Relaxed crystal structures

Y2Co2Se5 (C2/m), relaxed in r2SCAN+rVV10:
{"group": "C2/m", "cell": {"a": 25.941, "b": 3.739, "c": 4.049, "beta": 97.18}, "sites": [["Y", "4i", 0.4167, 0, 0.9196], ["Co", "4i", 0.2125, 0, 0.5769], ["Se", "2a", 0, 0, 0], ["Se", "4i", 0.1164, 0, 0.6049], ["Se", "4i", 0.2981, 0, 0.8417]]}

Y2Co2Se5 (C2/c), relaxed in r2SCAN+rVV10:
{"group": "C2/c", "cell": {"a": 13.557, "b": 7.007, "c": 10.353, "beta": 111.56}, "sites": [["Y", "8f", 0.1998, -0.0099, 0.3867], ["Co", "8f", 0.9567, 0.3326, 0.0383], ["Se", "4e", 0, 0.1637, 0.25], ["Se", "8f", 0.9028, 0.6605, 0.0494], ["Se", "8f", 0.8066, 0.1707, 0.8685]]}

Y2Co2Se5 (C2/m), relaxed in r2SCAN+rVV10:
{"group": "C2/m", "cell": {"a": 13.33, "b": 4.056, "c": 9.823, "beta": 120.65}, "sites": [["Y", "4i", 0.5911, 0, 0.8895], ["Co", "4i", 0.2035, 0, 0.5684], ["Se", "2a", 0, 0, 0], ["Se", "4i", 0.1972, 0, 0.8081], ["Se", "4i", 0.6126, 0, 0.4215]]}

Y2Co2Se5 (Cm), relaxed in r2SCAN+rVV10:
{"group": "Cm", "cell": {"a": 6.918, "b": 11.998, "c": 32.579, "beta": 90}, "sites": [["Y", "2a", 0.6667, 0, 0.052], ["Y", "4b", 0.6678, 0.333, 0.0521], ["Y", "2a", -0.0001, 0, 0.1546], ["Y", "2a", 0.3346, 0, 0.2571], ["Y", "4b", 0.3348, 0.3321, 0.2571], ["Y", "2a", 0.6689, 0, 0.3596], ["Y", "2a", 0.0032, 0, 0.4621], ["Y", "4b", 0.0031, 0.3321, 0.4621], ["Y", "2a", 0.3385, 0, 0.5645], ["Co", "2a", 0.6715, 0, 0.6406], ["Co", "4b", 0.6711, 0.3343, 0.6412], ["Co", "2a", 0.3433, 0, 0.7357], ["Co", "4b", 0.3411, 0.3324, 0.7373], ["Co", "2a", 0.67, 0, 0.8322], ["Co", "4b", 0.672, 0.3338, 0.8338], ["Co", "2a", -0.0006, 0, 0.9285], ["Co", "4b", 0.0027, 0.333, 0.9292], ["Se", "2a", 0.001, 0, 0.0024], ["Se", "4b", 0.0009, 0.3333, 0.0026], ["Se", "2a", 0.331, 0, 0.1028], ["Se", "4b", 0.3354, 0.3348, 0.1028], ["Se", "2a", 0.6714, 0, 0.2062], ["Se", "4b", 0.6667, 0.335, 0.2063], ["Se", "2a", -0.0021, 0, 0.3079], ["Se", "4b", 0.0028, 0.3349, 0.3078], ["Se", "2a", 0.3399, 0, 0.4113], ["Se", "4b", 0.335, 0.3349, 0.4114], ["Se", "2a", 0.6664, 0, 0.5128], ["Se", "4b", 0.6711, 0.335, 0.5128], ["Se", "2a", 0.0037, 0, 0.6166], ["Se", "4b", 0.0034, 0.334, 0.6166], ["Se", "2a", 0.6752, 0, 0.7142], ["Se", "4b", 0.6739, 0.3331, 0.7142], ["Se", "2a", 0.3398, 0, 0.8101], ["Se", "4b", 0.3393, 0.3328, 0.8107], ["Se", "2a", 0.6695, 0, 0.9062], ["Se", "4b", 0.6688, 0.3336, 0.9069]]}

Y2Co2Se5 (P-4m2), relaxed in r2SCAN+rVV10:
{"group": "P-4m2", "cell": {"a": 3.946, "c": 13.481}, "sites": [["Y", "2g", 0, 0.5, 0.358], ["Co", "2g", 0, 0.5, 0.8996], ["Se", "1a", 0, 0, 0], ["Se", "2f", 0.5, 0.5, 0.2011], ["Se", "2g", 0, 0.5, 0.5816]]}

Y2Co2Se5 (P42/nmc), relaxed in r2SCAN+rVV10:
{"group": "P4_2/nmc", "origin": 1, "cell": {"a": 3.948, "c": 26.93}, "sites": [["Y", "4d", 0, 0.5, 0.1791], ["Co", "4d", 0, 0.5, 0.9497], ["Se", "2a", 0, 0, 0], ["Se", "4c", 0, 0, 0.3994], ["Se", "4d", 0, 0.5, 0.2908]]}

Y2Co2Se5 (Imm2), relaxed in r2SCAN+rVV10:
{"group": "Imm2", "cell": {"a": 11.927, "b": 3.987, "c": 54.877}, "sites": [["Y", "4c", 0.1597, 0, 0.138], ["Y", "2b", 0, 0.5, 0.6361], ["Y", "4c", 0.1713, 0, 0.7003], ["Y", "4c", 0.1644, 0, 0.2513], ["Y", "4c", 0.1712, 0, 0.8024], ["Y", "4c", 0.1593, 0, 0.3645], ["Y", "2b", 0, 0.5, 0.8665], ["Co", "4c", 0.1658, 0, 0.0255], ["Co", "2b", 0, 0.5, 0.5258], ["Co", "2b", 0, 0.5, 0.0744], ["Co", "4c", 0.1677, 0, 0.5742], ["Co", "2b", 0, 0.5, 0.9765], ["Co", "4c", 0.1663, 0, 0.4772], ["Co", "4c", 0.17, 0, 0.9282], ["Co", "2b", 0, 0.5, 0.4285], ["Se", "2a", 0, 0, 0.0008], ["Se", "4c", 0.3334, 0, 0.0014], ["Se", "2a", 0, 0, 0.5501], ["Se", "4c", 0.3343, 0, 0.5497], ["Se", "2a", 0, 0, 0.4528], ["Se", "4c", 0.3319, 0, 0.4525], ["Se", "2a", 0, 0, 0.0988], ["Se", "4c", 0.3299, 0, 0.0984], ["Se", "2a", 0, 0, 0.9047], ["Se", "4c", 0.336, 0, 0.9036], ["Se", "2b", 0, 0.5, 0.1531], ["Se", "4c", 0.1685, 0, 0.6489], ["Se", "4c", 0.169, 0, 0.1989], ["Se", "2b", 0, 0.5, 0.6934], ["Se", "2b", 0, 0.5, 0.2515], ["Se", "4c", 0.165, 0, 0.7513], ["Se", "4c", 0.1693, 0, 0.3039], ["Se", "2b", 0, 0.5, 0.8093], ["Se", "2b", 0, 0.5, 0.3493], ["Se", "4c", 0.1681, 0, 0.8537]]}

Y2Co2Se5 (P-4m2), relaxed in r2SCAN+rVV10:
{"group": "P-4m2", "cell": {"a": 3.948, "c": 26.924}, "sites": [["Y", "2f", 0.5, 0.5, 0.1291], ["Y", "2e", 0, 0, 0.2708], ["Co", "1a", 0, 0, 0], ["Co", "1d", 0, 0, 0.5], ["Co", "2f", 0.5, 0.5, 0.3997], ["Se", "2g", 0, 0.5, 0.0505], ["Se", "2e", 0, 0, 0.1591], ["Se", "2f", 0.5, 0.5, 0.2408], ["Se", "2g", 0, 0.5, 0.6506], ["Se", "2g", 0, 0.5, 0.4498]]}

Y2CoSe4 (Fd-3m), relaxed in r2SCAN+rVV10:
{"group": "Fd-3m", "origin": 2, "cell": {"a": 11.371}, "sites": [["Co", "8a", 0.125, 0.125, 0.125], ["Y", "16d", 0.5, 0.5, 0.5], ["Se", "32e", 0.2498, 0.2498, 0.2498]]}

Y2Se3 (P42/nmc), relaxed in r2SCAN+rVV10:
{"group": "P4_2/nmc", "origin": 1, "cell": {"a": 3.958, "c": 16.085}, "sites": [["Y", "4d", 0, 0.5, 0.1313], ["Se", "2a", 0, 0, 0], ["Se", "4d", 0, 0.5, 0.3176]]}

Y2Co2Se5 (P-4m2), relaxed in r2SCAN+rVV10:
{"group": "P-4m2", "cell": {"a": 3.938, "c": 107.841}, "sites": [["Y", "2g", 0, 0.5, 0.7797], ["Y", "2g", 0, 0.5, 0.2558], ["Y", "2g", 0, 0.5, 0.7049], ["Y", "2g", 0, 0.5, 0.3307], ["Y", "2g", 0, 0.5, 0.6301], ["Y", "2g", 0, 0.5, 0.4055], ["Y", "2g", 0, 0.5, 0.5552], ["Y", "2g", 0, 0.5, 0.4804], ["Co", "2g", 0, 0.5, 0.9875], ["Co", "2g", 0, 0.5, 0.0376], ["Co", "2g", 0, 0.5, 0.9374], ["Co", "2g", 0, 0.5, 0.0877], ["Co", "2g", 0, 0.5, 0.8872], ["Co", "2g", 0, 0.5, 0.1378], ["Co", "2g", 0, 0.5, 0.8371], ["Co", "2g", 0, 0.5, 0.188], ["Se", "1a", 0, 0, 0], ["Se", "1d", 0, 0, 0.5], ["Se", "2f", 0.5, 0.5, 0.0251], ["Se", "2f", 0.5, 0.5, 0.0752], ["Se", "2f", 0.5, 0.5, 0.1253], ["Se", "2f", 0.5, 0.5, 0.1754], ["Se", "2e", 0, 0, 0.0501], ["Se", "2e", 0, 0, 0.1002], ["Se", "2e", 0, 0, 0.1504], ["Se", "2e", 0, 0, 0.2006], ["Se", "2f", 0.5, 0.5, 0.2754], ["Se", "2e", 0, 0, 0.3503], ["Se", "2f", 0.5, 0.5, 0.4251], ["Se", "2g", 0, 0.5, 0.2278], ["Se", "2g", 0, 0.5, 0.7519], ["Se", "2g", 0, 0.5, 0.3028], ["Se", "2g", 0, 0.5, 0.6771], ["Se", "2g", 0, 0.5, 0.3776], ["Se", "2g", 0, 0.5, 0.6022], ["Se", "2g", 0, 0.5, 0.4525], ["Se", "2g", 0, 0.5, 0.5273]]}

Y2Co2Se5 (Immm), relaxed in r2SCAN+rVV10:
{"group": "Immm", "cell": {"a": 3.831, "b": 4.063, "c": 27.04}, "sites": [["Y", "4j", 0.5, 0, 0.68], ["Co", "4j", 0.5, 0, 0.0541], ["Se", "2a", 0, 0, 0], ["Se", "4i", 0, 0, 0.6007], ["Se", "4j", 0.5, 0, 0.2087]]}

Y2Co2Se5 (P-1), relaxed in r2SCAN+rVV10:
{"group": "P-1", "cell": {"a": 4, "b": 7.229, "c": 30.964, "alpha": 83.39, "beta": 82.85, "gamma": 90.66}, "sites": [["Y", "2i", 0.0336, 0.3409, 0.2242], ["Y", "2i", 0.2558, 0.7605, 0.9955], ["Y", "2i", 0.3583, 0.4606, 0.887], ["Y", "2i", 0.4603, 0.152, 0.7797], ["Co", "2i", 0.1685, 0.0837, 0.5835], ["Co", "2i", 0.1703, 0.5837, 0.582], ["Co", "2i", 0.3391, 0.1731, 0.4079], ["Co", "2i", 0.3403, 0.669, 0.4078], ["Se", "2i", -0.0034, 0.9848, 0.2677], ["Se", "2i", 0.0983, 0.6988, 0.1606], ["Se", "2i", 0.1195, 0.8054, 0.6333], ["Se", "2i", 0.1209, 0.3115, 0.6333], ["Se", "2i", 0.1973, 0.4112, 0.0541], ["Se", "2i", 0.2954, 0.1191, 0.9493], ["Se", "2i", 0.29, 0.3956, 0.459], ["Se", "2i", 0.2908, 0.8959, 0.458], ["Se", "2i", 0.4097, 0.7905, 0.8356], ["Se", "2i", 0.5075, 0.4979, 0.7308]]}
